Relaxed point defects in MgAu3 (I4/mmm)

Each is one defect in a periodic cell, named by the atoms that it adds and removes. Nearby atoms may have rearranged, and its site needn't be the most stable one. Unless it was free, the lattice is the bulk crystal's, which may come from another functional.

One Mg vacancy (Au36Mg11), relaxed in r2SCAN:
47
Lattice="-6.1343 -6.1343 -4.1375 6.1343 -6.1343 -4.1375 4.0895 -4.0895 8.275" pbc="T T T"
Au -0.001 -10.234 -6.211
Au 0.004 -12.26 -4.145
Mg 2.06 -10.209 -4.139
Au 0 -8.173 -4.132
Au 4.124 -8.143 -4.141
Mg -2.058 -6.136 -4.136
Au 2.06 -12.271 -2.066
Au 0.004 -10.224 -2.073
Au 4.104 -10.21 -2.086
Au -2.059 -8.176 -2.066
Au 2.058 -8.167 -2.065
Au 6.136 -8.145 -2.082
Au -4.112 -6.129 -2.082
Au -0.001 -6.132 -2.066
Au 4.12 -6.125 -2.087
Au -2.051 -4.084 -2.077
Au 2.049 -4.089 -2.067
Au 2.075 -14.337 0.001
Mg 0.014 -12.28 0.002
Mg 4.09 -12.279 0.004
Au 2.052 -10.223 -0.006
Au 6.13 -10.228 0
Mg -0.012 -8.191 0.001
Mg 4.102 -8.167 -0.001
Au -2.04 -6.13 0
Au 2.037 -6.136 0.006
Mg 0 -4.08 -0.004
Mg 4.076 -4.078 -0.002
Au 2.015 -2.021 -0.001
Au 2.041 -12.269 2.067
Au 6.141 -12.274 2.077
Au -0.03 -10.233 2.087
Au 4.09 -10.226 2.066
Au 8.202 -10.229 2.082
Au -2.046 -8.213 2.082
Au 2.031 -8.191 2.065
Au 6.148 -8.182 2.066
Au -0.014 -6.149 2.086
Au 4.085 -6.134 2.073
Au 2.03 -4.087 2.066
Mg 6.148 -10.222 4.136
Au -0.034 -8.215 4.141
Au 4.09 -8.185 4.132
Mg 2.03 -6.15 4.139
Au 4.085 -4.098 4.145
Mg 2.045 -2.045 4.138
Au 4.09 -6.124 6.211

One Au vacancy (Au35Mg12), relaxed in r2SCAN:
47
Lattice="-6.1343 -6.1343 -4.1375 6.1343 -6.1343 -4.1375 4.0895 -4.0895 8.275" pbc="T T T"
Au 0.003 -10.28 -6.17
Au -4.069 -8.197 -4.158
Mg -1.98 -10.285 -4.136
Mg 1.979 -10.289 -4.134
Au 0.004 -8.214 -4.135
Au 4.07 -8.201 -4.145
Mg -2.035 -6.142 -4.143
Mg 2.038 -6.143 -4.13
Au 1.991 -12.257 -2.091
Au -0.004 -10.26 -2.074
Au 4.083 -10.217 -2.072
Au -2.054 -8.185 -2.071
Au 2.051 -8.186 -2.065
Au 6.139 -8.143 -2.064
Au -0.002 -6.153 -2.056
Au -4.137 -6.146 -2.062
Au -2.068 -4.107 -2.067
Au 2.063 -4.107 -2.079
Au 4.143 -6.146 -2.046
Mg 0.003 -12.258 0.012
Mg 4.096 -12.26 -0.008
Au 2.065 -10.202 0.008
Au 6.13 -10.189 -0.002
Mg -0.002 -8.164 0.01
Mg 4.156 -8.114 -0.004
Mg 8.115 -8.118 -0.002
Au -2.09 -6.136 -0.001
Au 2.09 -6.133 0.001
Mg 0.002 -4.105 -0.01
Au 2.071 -12.28 2.045
Au 6.117 -12.283 2.047
Au 6.131 -8.123 2.032
Au 0.007 -10.218 2.067
Au 4.107 -10.209 2.091
Au 8.153 -10.212 2.092
Au -2.063 -8.162 2.079
Au 2.068 -8.161 2.067
Au 0.002 -6.116 2.056
Au 4.137 -6.122 2.062
Au 2.054 -4.083 2.071
Au 0 -8.181 4.124
Au 8.179 -8.179 4.138
Mg 2.035 -6.127 4.143
Au 4.09 -8.177 4.151
Au 4.069 -4.071 4.158
Au 4.083 -6.14 6.208
Mg 4.086 -4.101 8.263
